Relaxed structures from a DFT study of As on Ga's site at the prismatic stacking fault on (11-20) in GaN (P63mc)

They can include metastable forms and reference structures, such as a clean host or a free molecule. Learned potentials proposed many of the starting structures, and made any amorphous part.

A guest at one site (AsGa119N120), relaxed in r2SCAN:
240
Lattice="10.3685 0 0 0 11.0286 0 -2.5921 0 24.0629" pbc="T T T"
As -0.017 0.927 0.718
N 3.204 0.939 0.703
Ga 5.172 0.923 0.724
N 0.638 4.587 0.724
Ga 2.597 4.595 0.718
N 5.835 4.599 0.747
Ga 7.785 4.59 0.731
Ga -0.003 6.432 0.727
N 3.223 6.441 0.735
Ga 5.177 6.432 0.73
N 8.412 6.432 0.736
Ga 2.593 10.122 0.735
N 5.793 10.103 0.741
N 8.369 0.873 0.814
N 0.6 10.09 0.812
Ga 7.737 10.063 0.757
Ga 2.588 1.827 2.315
N 5.789 1.833 2.336
Ga -0.018 3.672 2.312
N 3.207 3.668 2.322
Ga 5.166 3.676 2.322
N 8.403 3.659 2.332
N 0.625 7.325 2.34
Ga 2.578 7.346 2.325
N 5.804 7.346 2.332
Ga 7.756 7.328 2.333
N 3.205 9.192 2.329
Ga 5.159 9.181 2.332
N 0.596 1.783 2.384
Ga 7.733 1.836 2.378
Ga -0.036 9.144 2.383
N 8.387 9.166 2.35
N 3.201 0.911 3.916
Ga 5.155 0.908 3.926
N 8.384 0.902 3.947
N 0.621 4.564 3.915
Ga 2.575 4.585 3.916
N 5.804 4.584 3.92
Ga 7.758 4.583 3.924
Ga -0.016 6.404 3.926
N 3.213 6.425 3.918
Ga 5.166 6.422 3.92
N 8.399 6.416 3.925
N 0.614 10.084 3.948
Ga 2.568 10.099 3.927
N 5.795 10.099 3.924
Ga 7.744 10.093 3.936
Ga -0.039 0.879 3.981
N 0.62 1.821 5.537
Ga 2.573 1.832 5.515
N 5.798 1.826 5.516
Ga 7.75 1.831 5.533
Ga -0.019 3.656 5.517
N 3.212 3.67 5.511
Ga 5.165 3.665 5.513
N 8.396 3.665 5.516
N 0.622 7.327 5.516
Ga 2.575 7.342 5.513
N 5.805 7.339 5.513
Ga 7.758 7.34 5.516
Ga -0.021 9.162 5.536
N 3.211 9.182 5.516
Ga 5.163 9.176 5.518
N 8.395 9.178 5.522
Ga -0.02 0.894 7.12
N 3.214 0.917 7.102
Ga 5.163 0.898 7.103
N 8.398 0.914 7.112
N 0.623 4.574 7.102
Ga 2.574 4.597 7.099
N 5.807 4.578 7.102
Ga 7.758 4.597 7.102
Ga -0.018 6.406 7.105
N 3.216 6.431 7.102
Ga 5.166 6.412 7.1
N 8.4 6.429 7.104
N 0.622 10.089 7.113
Ga 2.573 10.111 7.104
N 5.806 10.093 7.104
Ga 7.755 10.11 7.107
N 0.639 1.826 8.692
N 5.82 1.827 8.683
Ga 2.582 1.85 8.701
Ga 7.763 1.85 8.705
Ga -0.011 3.649 8.704
N 3.229 3.674 8.684
Ga 5.173 3.651 8.701
N 8.414 3.673 8.685
N 0.638 7.338 8.684
N 5.821 7.34 8.682
Ga 2.582 7.363 8.7
Ga 7.765 7.363 8.7
Ga -0.011 9.16 8.71
N 3.229 9.187 8.686
Ga 5.173 9.164 8.703
N 8.414 9.185 8.687
Ga 5.182 0.927 10.247
N 3.242 0.968 10.248
N 8.427 0.967 10.247
N 5.834 4.534 10.249
Ga 2.592 4.576 10.249
Ga 7.776 4.577 10.248
Ga -0.001 6.442 10.249
Ga 5.183 6.443 10.247
N 3.242 6.484 10.249
N 8.427 6.484 10.248
Ga 7.775 10.087 10.249
Ga -0.001 0.927 10.253
N 0.65 4.534 10.25
N 0.65 10.045 10.254
N 5.834 10.047 10.25
Ga 2.591 10.088 10.251
Ga 2.596 0.932 12.099
Ga 7.778 0.933 12.091
N 0.655 0.972 12.093
N 5.836 0.974 12.09
N 3.246 4.538 12.093
N 8.43 4.539 12.09
Ga 0.003 4.579 12.101
Ga 5.187 4.58 12.1
Ga 2.595 6.446 12.1
Ga 7.78 6.447 12.097
N 0.654 6.488 12.093
N 5.838 6.488 12.092
Ga 0.003 10.092 12.103
N 3.246 10.052 12.095
Ga 5.187 10.093 12.101
N 8.43 10.051 12.092
N 8.426 1.837 13.64
Ga 0 1.858 13.643
Ga 5.182 1.858 13.643
Ga 2.592 3.659 13.648
Ga 7.776 3.659 13.643
Ga 0 7.371 13.646
Ga 5.184 7.371 13.646
Ga 2.592 9.172 13.649
Ga 7.776 9.171 13.644
N 3.24 1.835 13.656
N 0.649 3.682 13.66
N 5.832 3.682 13.659
N 3.24 7.348 13.658
N 8.425 7.349 13.654
N 0.649 9.194 13.661
N 5.832 9.195 13.66
N 0.642 0.929 15.233
Ga 2.591 0.91 15.245
N 5.823 0.93 15.234
Ga 7.774 0.911 15.222
Ga -0.001 4.612 15.246
N 3.233 4.592 15.239
Ga 5.184 4.611 15.247
N 8.418 4.595 15.229
N 0.641 6.445 15.24
Ga 2.591 6.425 15.248
N 5.825 6.445 15.24
Ga 7.776 6.426 15.243
Ga -0.001 10.125 15.246
N 3.233 10.105 15.24
Ga 5.183 10.124 15.247
N 8.417 10.106 15.232
Ga 0.007 1.849 16.824
N 3.236 1.843 16.825
Ga 5.187 1.849 16.825
N 8.424 1.85 16.78
N 0.646 3.687 16.829
Ga 2.598 3.68 16.834
N 5.83 3.686 16.83
Ga 7.785 3.685 16.824
Ga 0.005 7.362 16.832
N 3.236 7.355 16.83
Ga 5.189 7.361 16.833
N 8.421 7.358 16.821
N 0.644 9.199 16.829
Ga 2.597 9.193 16.834
N 5.828 9.199 16.83
Ga 7.782 9.192 16.825
N 0.655 0.932 18.411
Ga 2.603 0.928 18.422
N 5.827 0.926 18.411
Ga 7.78 0.929 18.358
N -1.942 4.617 18.403
Ga 0.009 4.606 18.423
N 3.243 4.602 18.424
Ga 5.198 4.605 18.427
N 0.647 6.445 18.423
Ga 2.6 6.439 18.425
N 5.831 6.446 18.426
Ga 7.786 6.45 18.42
N -1.943 10.125 18.403
Ga 0.011 10.127 18.42
N 3.238 10.116 18.424
Ga 5.19 10.121 18.422
N -1.943 1.853 19.894
Ga 0.003 1.849 20.008
N 3.263 1.849 20.008
Ga 5.213 1.851 20.01
N 0.653 3.689 20.016
Ga 2.606 3.683 20.018
N 5.85 3.688 20.016
Ga 7.811 3.695 20.005
N -1.943 7.403 19.993
Ga 0.009 7.37 20.012
N 3.238 7.362 20.015
Ga 5.189 7.369 20.013
N 0.648 9.205 20.013
Ga 2.6 9.2 20.016
N 5.835 9.207 20.017
Ga 7.789 9.229 20.004
Ga 7.817 0.973 21.524
N 0.709 0.909 21.567
Ga 2.636 0.919 21.593
N 5.85 0.927 21.615
Ga 0.001 4.611 21.605
N 3.26 4.608 21.604
Ga 5.211 4.607 21.603
N -1.946 4.715 21.551
Ga 2.6 6.441 21.605
N 0.65 6.456 21.606
N 5.825 6.458 21.611
Ga 7.778 6.504 21.583
N -1.944 10.139 21.615
Ga 0.014 10.131 21.602
N 3.253 10.104 21.615
Ga 5.202 10.119 21.611
N -1.731 2.125 22.724
Ga 0.06 1.894 23.114
Ga 7.812 3.736 23.122
N 3.259 1.839 23.209
Ga 5.213 1.84 23.205
N 0.705 3.731 23.199
Ga 2.633 3.696 23.198
N 5.846 3.678 23.206
N -1.955 7.384 23.213
Ga 0 7.361 23.197
N 3.228 7.357 23.209
Ga 5.181 7.355 23.204
N 0.626 9.205 23.208
Ga 2.584 9.193 23.197
N 5.821 9.2 23.219
Ga 7.769 9.213 23.197

A guest at one site (AsGa119N120), relaxed in r2SCAN:
240
Lattice="10.3685 0 0 0 11.0286 0 -2.5921 0 24.0629" pbc="T T T"
As -0.019 0.898 0.732
N 3.208 0.887 0.732
Ga 5.175 0.916 0.732
N 8.367 1.019 0.731
N 0.63 4.605 0.732
Ga 2.581 4.608 0.732
N 5.81 4.602 0.732
Ga 7.761 4.623 0.732
N 3.23 6.44 0.732
Ga 5.182 6.447 0.732
N 8.428 6.448 0.731
Ga 0.02 6.454 0.732
N 0.865 9.545 0.731
Ga 2.652 10.013 0.732
N 5.848 10.117 0.731
Ga 7.801 10.122 0.731
Ga 2.594 1.837 2.312
N 5.795 1.847 2.328
N 0.602 1.903 2.307
Ga -0.026 3.742 2.333
N 3.213 3.677 2.322
Ga 5.165 3.689 2.325
N 8.395 3.711 2.332
N 5.844 7.346 2.327
Ga 2.583 7.354 2.329
Ga 7.793 7.359 2.327
Ga 0.035 9.107 2.333
Ga 5.222 9.186 2.338
N 8.436 9.206 2.323
Ga 7.739 1.889 2.354
N 0.637 7.255 2.391
N 3.296 9.169 2.365
Ga -0.012 0.908 3.914
N 3.214 0.923 3.91
Ga 5.172 0.918 3.92
N 8.409 0.936 3.909
N 0.634 4.573 3.949
Ga 2.585 4.596 3.924
N 5.809 4.595 3.921
Ga 7.758 4.613 3.932
N 3.233 6.427 3.923
Ga 5.181 6.438 3.918
N 8.407 6.441 3.932
N 0.642 10.105 3.906
Ga 2.6 10.103 3.911
N 5.839 10.119 3.927
Ga 7.788 10.118 3.916
Ga -0.009 6.401 3.963
N 0.63 1.821 5.503
Ga 2.584 1.838 5.509
N 5.814 1.835 5.511
Ga 7.767 1.843 5.514
Ga -0.011 3.658 5.523
N 3.223 3.674 5.515
Ga 5.175 3.674 5.513
N 8.404 3.68 5.515
N 0.639 7.35 5.531
Ga 2.593 7.353 5.51
N 5.82 7.354 5.514
Ga 7.772 7.364 5.517
Ga 0.004 9.187 5.508
N 3.23 9.195 5.515
Ga 5.183 9.191 5.51
N 8.419 9.201 5.511
Ga -0.008 0.9 7.097
N 3.225 0.926 7.1
Ga 5.176 0.907 7.098
N 8.41 0.928 7.101
N 0.632 4.582 7.107
Ga 2.583 4.605 7.099
N 5.817 4.588 7.103
Ga 7.767 4.609 7.101
Ga -0.006 6.42 7.108
N 3.227 6.439 7.105
Ga 5.176 6.423 7.097
N 8.411 6.443 7.106
N 0.636 10.099 7.104
Ga 2.586 10.119 7.098
N 5.82 10.103 7.104
Ga 7.77 10.122 7.097
N 0.644 1.831 8.681
N 5.828 1.834 8.683
Ga 2.589 1.855 8.697
Ga 7.772 1.857 8.699
Ga -0.004 3.655 8.702
N 3.236 3.679 8.684
Ga 5.18 3.658 8.698
N 8.42 3.681 8.685
N 0.646 7.346 8.692
N 5.829 7.348 8.685
Ga 2.59 7.37 8.7
Ga 7.773 7.372 8.701
Ga -0.002 9.169 8.699
N 3.238 9.194 8.685
Ga 5.182 9.172 8.699
N 8.422 9.195 8.683
Ga 0.004 0.932 10.245
Ga 5.187 0.933 10.246
N 3.246 0.974 10.249
N 8.43 0.975 10.249
Ga 2.595 4.579 10.247
Ga 7.779 4.58 10.247
Ga 5.187 6.447 10.246
Ga 2.596 10.094 10.246
Ga 7.78 10.095 10.246
N 0.654 4.536 10.253
N 5.838 4.538 10.25
Ga 0.003 6.446 10.251
N 3.246 6.488 10.251
N 8.43 6.489 10.251
N 0.654 10.053 10.25
N 5.838 10.053 10.25
Ga 2.595 0.933 12.098
Ga 7.78 0.933 12.098
N 0.654 0.975 12.094
N 5.838 0.975 12.094
N 3.246 4.538 12.095
N 8.43 4.538 12.094
Ga 0.003 4.578 12.1
Ga 5.187 4.58 12.098
Ga 2.596 6.446 12.099
Ga 7.779 6.447 12.098
N 0.654 6.487 12.097
N 5.838 6.489 12.094
Ga 0.004 10.094 12.098
N 3.246 10.053 12.094
Ga 5.188 10.095 12.098
N 8.43 10.053 12.094
Ga -0.003 1.855 13.647
Ga 5.181 1.856 13.646
Ga 2.589 3.656 13.647
Ga 7.773 3.656 13.645
Ga -0.003 7.37 13.646
Ga 5.181 7.371 13.645
Ga 2.589 9.171 13.646
Ga 7.773 9.171 13.645
N 3.237 1.832 13.661
N 8.421 1.832 13.661
N 0.645 3.679 13.662
N 5.829 3.68 13.66
N 3.237 7.347 13.661
N 8.421 7.347 13.659
N 0.645 9.194 13.66
N 5.829 9.195 13.661
N 0.634 0.926 15.243
Ga 2.584 0.907 15.247
N 5.818 0.927 15.242
Ga 7.769 0.906 15.247
Ga -0.008 4.606 15.247
N 3.226 4.587 15.242
Ga 5.176 4.607 15.245
N 8.41 4.586 15.239
N 0.634 6.44 15.241
Ga 2.584 6.421 15.246
N 5.818 6.441 15.24
Ga 7.769 6.42 15.242
Ga -0.007 10.12 15.247
N 3.226 10.101 15.242
Ga 5.177 10.121 15.247
N 8.41 10.101 15.241
Ga -0.005 1.84 16.834
N 3.225 1.835 16.832
Ga 5.179 1.841 16.832
N 8.41 1.833 16.834
N 0.633 3.677 16.831
Ga 2.586 3.673 16.833
N 5.817 3.679 16.83
Ga 7.771 3.671 16.829
N 3.226 7.349 16.831
N 8.412 7.348 16.824
Ga -0.004 7.354 16.832
Ga 5.179 7.356 16.83
N 0.635 9.192 16.83
Ga 2.588 9.187 16.832
N 5.819 9.194 16.832
Ga 7.773 9.185 16.832
N 0.633 0.919 18.426
Ga 2.586 0.917 18.424
N 5.818 0.921 18.425
Ga 7.771 0.911 18.424
N -1.961 4.589 18.42
Ga -0.007 4.595 18.424
N 3.225 4.595 18.424
Ga 5.177 4.599 18.421
N 0.635 6.432 18.422
Ga 2.587 6.433 18.424
N 5.818 6.436 18.421
Ga 7.772 6.43 18.414
N -1.956 10.105 18.422
Ga -0.003 10.108 18.424
N 3.228 10.109 18.422
Ga 5.181 10.111 18.424
N -1.962 1.823 20.024
Ga -0.008 1.835 20.017
N 3.222 1.838 20.017
Ga 5.175 1.841 20.012
N 0.631 3.671 20.013
Ga 2.582 3.676 20.014
N 5.812 3.677 20.012
Ga 7.765 3.66 20.003
N -1.953 7.352 19.996
Ga 0.001 7.351 20.016
N 3.227 7.356 20.013
Ga 5.179 7.361 20.009
N 0.638 9.192 20.012
Ga 2.591 9.194 20.016
N 5.827 9.198 20.016
Ga 7.78 9.189 20.018
N 0.621 0.922 21.616
Ga 2.58 0.919 21.606
N 5.817 0.935 21.617
Ga 7.764 0.908 21.613
N -1.958 4.574 21.578
Ga -0.007 4.594 21.602
N 3.217 4.596 21.605
Ga 5.166 4.612 21.594
N 0.641 6.425 21.603
Ga 2.589 6.439 21.608
N 5.815 6.44 21.594
Ga 7.767 6.402 21.562
N -1.95 10.106 21.62
Ga 0.008 10.101 21.615
N 3.247 10.12 21.599
Ga 5.196 10.116 21.61
N -1.955 7.255 23.135
Ga 0.002 1.836 23.214
N 3.203 1.848 23.198
N -1.991 1.903 23.22
Ga 5.146 1.889 23.172
N 0.62 3.676 23.205
Ga 2.573 3.69 23.201
N 5.803 3.71 23.194
Ga 7.75 3.741 23.194
N 3.251 7.346 23.199
Ga -0.009 7.354 23.197
Ga 5.201 7.358 23.199
Ga 7.811 9.107 23.193
N 0.704 9.168 23.161
Ga 2.63 9.186 23.188
N 5.844 9.205 23.203

A guest at one site (AsGa119N120), relaxed in r2SCAN:
240
Lattice="10.3685 0 0 0 11.0286 0 -2.5921 0 24.0629" pbc="T T T"
N 8.367 0.871 0.646
N 0.598 10.087 0.648
As -0.019 0.924 0.744
Ga 5.17 0.92 0.737
N 0.636 4.584 0.737
Ga 2.594 4.593 0.743
N 5.833 4.596 0.714
Ga 7.783 4.587 0.729
Ga -0.005 6.429 0.734
N 3.221 6.438 0.726
Ga 5.175 6.429 0.73
N 8.41 6.429 0.724
Ga 2.591 10.12 0.726
N 5.791 10.1 0.72
Ga 7.735 10.06 0.703
N 3.202 0.936 0.759
N 5.849 1.836 2.314
Ga 7.803 1.838 2.318
N 3.295 3.728 2.325
Ga 5.223 3.693 2.326
N 8.436 3.676 2.317
N 0.635 7.381 2.31
Ga 2.59 7.358 2.327
N 5.818 7.354 2.315
Ga 7.772 7.353 2.32
Ga -0.009 9.21 2.327
N 3.216 9.203 2.316
Ga 5.174 9.19 2.327
N 8.411 9.198 2.305
Ga 2.65 1.892 2.41
Ga 0.034 3.733 2.401
N 0.859 2.122 2.801
Ga 5.226 0.916 3.931
N 8.44 0.926 3.909
Ga 2.591 4.609 3.919
N 5.85 4.605 3.92
Ga 7.801 4.605 3.92
Ga 5.19 6.437 3.918
Ga 0 6.501 3.94
N 3.24 6.455 3.918
N 8.415 6.456 3.912
N 0.646 10.135 3.909
Ga 2.604 10.129 3.922
N 5.843 10.1 3.908
Ga 7.793 10.118 3.912
N 3.299 0.907 3.957
Ga 0.039 0.969 4
N 0.644 4.711 3.973
Ga 2.593 1.849 5.517
N 5.853 1.844 5.517
Ga 7.803 1.851 5.514
Ga 0.033 3.691 5.518
N 3.243 3.689 5.509
Ga 5.196 3.678 5.506
N 8.44 3.688 5.508
N 0.647 7.398 5.532
Ga 2.599 7.37 5.513
N 5.828 7.357 5.51
Ga 7.78 7.369 5.511
Ga 0.01 9.224 5.521
N 3.238 9.205 5.513
Ga 5.19 9.195 5.508
N 8.425 9.207 5.507
N 0.647 1.847 5.632
N 3.245 0.937 7.115
Ga 5.191 0.916 7.097
N 8.417 0.931 7.113
N 0.649 4.608 7.119
Ga 2.597 4.614 7.096
N 5.833 4.592 7.099
Ga 7.785 4.613 7.092
Ga 0.006 6.438 7.099
N 3.237 6.449 7.102
Ga 5.187 6.426 7.094
N 8.421 6.45 7.098
N 0.647 10.116 7.121
Ga 2.598 10.135 7.1
N 5.828 10.107 7.099
Ga 7.778 10.129 7.097
Ga -0.001 0.917 7.162
N 0.657 1.847 8.734
N 5.837 1.839 8.688
Ga 2.599 1.862 8.706
Ga 7.778 1.863 8.703
Ga 0.008 3.667 8.703
N 3.247 3.687 8.684
Ga 5.19 3.662 8.694
N 8.431 3.686 8.682
N 0.653 7.354 8.692
Ga 2.597 7.376 8.698
N 5.837 7.351 8.682
Ga 7.781 7.374 8.696
Ga 0.005 9.175 8.704
N 3.245 9.199 8.684
Ga 5.188 9.175 8.694
N 8.429 9.198 8.681
Ga 5.192 0.935 10.245
N 5.844 4.542 10.248
Ga 2.601 4.584 10.243
Ga 7.785 4.584 10.241
Ga 0.009 6.451 10.248
Ga 5.193 6.45 10.243
N 8.435 6.492 10.25
Ga 2.599 10.097 10.245
N 5.843 10.054 10.248
Ga 7.785 10.096 10.242
Ga 0.007 0.94 10.271
N 3.253 0.976 10.258
N 8.433 0.977 10.255
N 0.66 4.547 10.256
N 3.251 6.493 10.252
N 0.658 10.055 10.258
Ga 2.598 0.928 12.101
Ga 7.779 0.928 12.097
N 0.657 0.964 12.112
N 5.839 0.97 12.095
N 3.247 4.537 12.094
N 8.432 4.537 12.093
Ga 0.005 4.58 12.098
Ga 5.189 4.579 12.093
Ga 2.596 6.446 12.097
Ga 7.781 6.445 12.095
N 0.655 6.489 12.099
N 5.84 6.487 12.093
N 3.247 10.047 12.095
N 8.431 10.048 12.093
Ga 0.005 10.086 12.101
Ga 5.188 10.09 12.093
Ga 5.178 1.852 13.641
Ga 2.586 3.653 13.641
Ga 7.771 3.653 13.64
Ga -0.006 7.365 13.648
Ga 5.178 7.365 13.642
Ga 2.586 9.165 13.643
Ga 7.77 9.164 13.639
N 3.235 1.829 13.663
N 8.419 1.829 13.659
Ga -0.006 1.852 13.651
N 0.642 3.676 13.661
N 5.827 3.676 13.657
N 3.235 7.342 13.663
N 8.419 7.342 13.661
N 0.643 9.187 13.664
N 5.827 9.189 13.657
N 0.628 0.918 15.245
Ga 2.578 0.899 15.243
N 5.812 0.918 15.236
Ga 7.762 0.898 15.236
Ga -0.014 4.599 15.245
N 3.22 4.579 15.241
Ga 5.17 4.599 15.24
N 8.404 4.579 15.24
N 0.628 6.432 15.243
Ga 2.578 6.413 15.243
N 5.812 6.432 15.239
Ga 7.762 6.412 15.24
Ga -0.014 10.113 15.244
N 3.22 10.094 15.241
Ga 5.17 10.113 15.239
N 8.404 10.093 15.237
Ga -0.014 1.831 16.83
N 3.216 1.826 16.83
Ga 5.168 1.831 16.821
N 8.402 1.825 16.821
N 0.624 3.669 16.832
Ga 2.577 3.663 16.828
N 5.809 3.668 16.827
Ga 7.762 3.662 16.825
Ga -0.014 7.344 16.83
N 3.217 7.339 16.831
Ga 5.169 7.344 16.826
N 8.401 7.337 16.828
N 0.624 9.182 16.829
Ga 2.577 9.176 16.826
N 5.808 9.181 16.823
Ga 7.761 9.173 16.819
N 0.619 0.907 18.424
Ga 2.571 0.905 18.416
N 5.804 0.904 18.41
Ga 7.757 0.901 18.4
N -1.971 4.578 18.422
Ga -0.018 4.584 18.421
N 3.213 4.582 18.422
Ga 5.166 4.584 18.416
N 0.622 6.421 18.423
Ga 2.574 6.42 18.419
N 5.806 6.42 18.418
Ga 7.758 6.414 18.414
N -1.972 10.092 18.411
Ga -0.019 10.098 18.417
N 3.211 10.096 18.42
Ga 5.164 10.096 18.411
N -1.974 1.82 19.988
Ga -0.022 1.827 20.01
N 3.204 1.825 20.009
Ga 5.155 1.825 19.99
N 0.617 3.664 20.015
Ga 2.57 3.665 20.011
N 5.801 3.659 20.008
Ga 7.754 3.656 20.008
N -1.973 7.327 20.009
Ga -0.019 7.337 20.012
N 3.211 7.339 20.012
Ga 5.163 7.334 20.007
N 0.616 9.176 20.01
Ga 2.569 9.175 20.007
N 5.8 9.172 20.002
Ga 7.753 9.161 19.988
Ga 7.735 0.877 21.542
N 0.607 0.907 21.609
Ga 2.561 0.906 21.598
N 5.789 0.898 21.576
N -1.973 4.562 21.608
Ga -0.019 4.581 21.608
N 3.21 4.582 21.604
Ga 5.163 4.579 21.599
N 0.618 6.421 21.606
Ga 2.571 6.42 21.603
N 5.804 6.412 21.598
Ga 7.758 6.402 21.597
N -1.98 10.082 21.576
Ga -0.026 10.095 21.597
N 3.2 10.098 21.599
Ga 5.149 10.089 21.587
N -1.999 1.78 23.141
Ga 5.138 1.833 23.145
Ga 7.738 9.141 23.14
Ga -0.006 1.824 23.209
N 3.195 1.831 23.188
N 0.612 3.664 23.202
Ga 2.572 3.673 23.202
N 5.808 3.656 23.192
Ga 7.756 3.669 23.212
N -1.969 7.323 23.183
Ga -0.017 7.343 23.199
N 3.21 7.343 23.192
Ga 5.161 7.324 23.19
N 0.61 9.189 23.195
Ga 2.564 9.178 23.192
N 5.793 9.163 23.173

A guest at one site (AsGa119N120), relaxed in r2SCAN:
240
Lattice="10.3685 0 0 0 11.0286 0 -2.5921 0 24.0629" pbc="T T T"
Ga -0.001 0.911 0.745
N 3.228 0.919 0.732
N 0.605 4.603 0.748
Ga -0.005 6.448 0.737
N 3.225 6.438 0.738
N 8.417 6.451 0.735
N 0.639 10.104 0.736
Ga 2.59 10.105 0.736
Ga 7.772 10.105 0.739
Ga 5.183 0.879 0.753
N 8.423 0.91 0.752
Ga 2.553 4.611 0.755
Ga 7.807 4.608 0.756
Ga 5.178 6.47 0.758
N 5.82 10.076 0.754
N 5.872 4.673 0.862
N 0.642 1.837 2.331
Ga 2.593 1.839 2.327
N 5.816 1.837 2.328
Ga 7.773 1.836 2.331
Ga -0.005 3.672 2.34
N 3.226 3.681 2.329
N 8.417 3.67 2.342
N 0.637 7.354 2.333
Ga 2.587 7.357 2.334
Ga 7.771 7.356 2.333
Ga -0.003 9.191 2.331
N 3.225 9.194 2.333
Ga 5.178 9.19 2.35
N 8.414 9.191 2.333
Ga 5.179 3.678 2.368
N 5.819 7.367 2.354
Ga -0.004 0.919 3.922
N 3.229 0.923 3.921
Ga 5.182 0.921 3.928
N 8.412 0.921 3.924
N 0.637 4.594 3.926
Ga 2.588 4.597 3.927
Ga 7.77 4.595 3.927
Ga -0.004 6.432 3.922
N 3.228 6.435 3.923
Ga 5.182 6.43 3.931
N 8.411 6.433 3.922
N 0.635 10.11 3.922
Ga 2.587 10.114 3.923
N 5.821 10.116 3.932
Ga 7.774 10.112 3.923
N 5.818 4.592 3.954
N 0.635 1.835 5.515
Ga 2.588 1.841 5.514
N 5.82 1.836 5.521
Ga 7.774 1.842 5.516
Ga -0.003 3.673 5.517
N 3.226 3.678 5.518
Ga 5.179 3.671 5.534
N 8.413 3.679 5.519
N 0.635 7.35 5.514
Ga 2.589 7.356 5.514
N 5.82 7.351 5.521
Ga 7.773 7.355 5.514
Ga -0.004 9.188 5.513
N 3.227 9.194 5.514
Ga 5.181 9.189 5.518
N 8.412 9.193 5.515
Ga -0.007 0.907 7.099
N 3.227 0.926 7.104
Ga 5.178 0.906 7.103
N 8.412 0.926 7.106
N 0.635 4.588 7.106
Ga 2.584 4.608 7.101
N 5.82 4.589 7.117
Ga 7.77 4.607 7.103
Ga -0.007 6.422 7.099
N 3.227 6.441 7.104
Ga 5.178 6.422 7.104
N 8.412 6.441 7.105
N 0.635 10.101 7.104
Ga 2.585 10.121 7.099
N 5.82 10.101 7.108
Ga 7.77 10.121 7.1
N 0.646 1.833 8.685
N 5.83 1.833 8.687
Ga 2.59 1.856 8.699
Ga 7.774 1.856 8.701
Ga -0.003 3.657 8.7
N 3.238 3.68 8.685
Ga 5.181 3.656 8.706
N 8.423 3.68 8.687
N 0.646 7.348 8.684
N 5.831 7.348 8.688
Ga 2.59 7.371 8.699
Ga 7.774 7.371 8.7
Ga -0.002 9.172 8.699
N 3.238 9.195 8.684
Ga 5.182 9.171 8.702
N 8.423 9.195 8.685
Ga 0.004 0.933 10.246
Ga 5.189 0.932 10.248
N 3.247 0.974 10.249
Ga 2.596 4.581 10.245
Ga 7.781 4.58 10.248
Ga 0.004 6.448 10.246
Ga 5.189 6.448 10.248
N 3.247 6.49 10.249
Ga 2.596 10.094 10.246
Ga 7.781 10.094 10.247
N 8.431 0.974 10.251
N 0.655 4.539 10.25
N 5.84 4.539 10.255
N 8.431 6.489 10.251
N 0.655 10.053 10.25
N 5.839 10.053 10.252
Ga 2.596 0.932 12.097
Ga 7.781 0.933 12.099
N 0.655 0.975 12.094
N 5.839 0.974 12.095
N 3.247 4.539 12.09
N 8.431 4.539 12.095
Ga 0.004 4.581 12.097
Ga 5.189 4.581 12.099
Ga 2.596 6.448 12.096
Ga 7.781 6.448 12.099
N 0.655 6.49 12.094
N 5.839 6.49 12.096
Ga 0.004 10.095 12.098
N 3.247 10.053 12.093
Ga 5.189 10.094 12.099
N 8.431 10.053 12.095
Ga -0.003 1.856 13.645
Ga 5.182 1.856 13.645
Ga 2.589 3.656 13.638
Ga 7.774 3.657 13.645
Ga -0.003 7.371 13.645
Ga 5.182 7.371 13.646
Ga 2.589 9.171 13.643
Ga 7.774 9.171 13.646
N 3.238 1.833 13.658
N 8.422 1.833 13.66
N 0.645 3.68 13.658
N 5.831 3.68 13.659
N 3.238 7.348 13.657
N 8.422 7.348 13.66
N 0.646 9.195 13.66
N 5.83 9.195 13.66
N 0.635 0.926 15.24
Ga 2.586 0.906 15.242
N 5.819 0.926 15.24
Ga 7.77 0.907 15.246
Ga -0.008 4.608 15.242
N 3.228 4.589 15.228
Ga 5.178 4.607 15.243
N 8.411 4.588 15.239
N 0.635 6.441 15.24
Ga 2.586 6.422 15.241
N 5.819 6.441 15.241
Ga 7.77 6.422 15.246
Ga -0.007 10.121 15.245
N 3.227 10.101 15.237
Ga 5.178 10.121 15.245
N 8.411 10.101 15.241
Ga -0.005 1.841 16.831
N 3.228 1.836 16.824
Ga 5.181 1.841 16.829
N 8.411 1.835 16.83
N 0.634 3.678 16.826
Ga 2.587 3.671 16.811
N 5.821 3.679 16.826
Ga 7.773 3.673 16.828
N 8.411 7.35 16.831
Ga -0.004 7.356 16.83
N 3.227 7.351 16.824
Ga 5.18 7.355 16.831
N 0.635 9.194 16.83
Ga 2.589 9.188 16.826
N 5.82 9.193 16.83
Ga 7.773 9.187 16.832
N 0.637 0.923 18.423
Ga 2.589 0.921 18.416
N 5.819 0.921 18.421
Ga 7.773 0.919 18.423
N -1.955 4.594 18.419
Ga -0.004 4.597 18.417
N 3.226 4.592 18.391
Ga 5.178 4.595 18.418
N 0.635 6.435 18.421
Ga 2.589 6.429 18.414
N 5.819 6.433 18.423
Ga 7.772 6.431 18.423
N -1.957 10.11 18.422
Ga -0.005 10.114 18.421
N 3.229 10.115 18.413
Ga 5.182 10.112 18.422
N -1.951 1.837 20.014
Ga 0 1.839 20.017
N 3.224 1.837 20.016
Ga 5.18 1.836 20.014
N 0.633 3.681 20.015
Ga 2.586 3.677 19.977
N 5.824 3.67 20.003
Ga 7.771 3.672 20.005
N -1.956 7.354 20.012
Ga -0.005 7.357 20.01
N 3.227 7.366 19.991
Ga 5.179 7.355 20.012
N 0.633 9.194 20.011
Ga 2.586 9.19 19.995
N 5.822 9.191 20.012
Ga 7.773 9.191 20.013
N 3.278 4.671 21.485
N 0.636 0.919 21.612
Ga 2.59 0.879 21.591
N 5.831 0.91 21.593
Ga 7.775 0.911 21.599
N -1.988 4.603 21.597
Ga -0.039 4.611 21.588
Ga 5.215 4.608 21.59
N 0.633 6.438 21.606
Ga 7.771 6.447 21.608
Ga 2.586 6.47 21.587
N 5.825 6.451 21.61
N -1.953 10.103 21.608
Ga -0.002 10.105 21.608
N 3.227 10.076 21.591
Ga 5.179 10.105 21.605
N 3.297 1.652 23.203
N -1.983 1.823 23.204
Ga -0.034 1.819 23.203
Ga 5.22 1.805 23.204
N 0.478 3.686 23.203
As 2.602 3.671 23.204
N 5.804 3.674 23.204
Ga 7.776 3.677 23.204
N 3.224 7.348 23.204
N -1.953 7.355 23.204
Ga -0.002 7.354 23.204
Ga 5.179 7.357 23.204
N 0.639 9.192 23.204
Ga 2.593 9.19 23.204
N 5.819 9.196 23.204
Ga 7.773 9.193 23.204
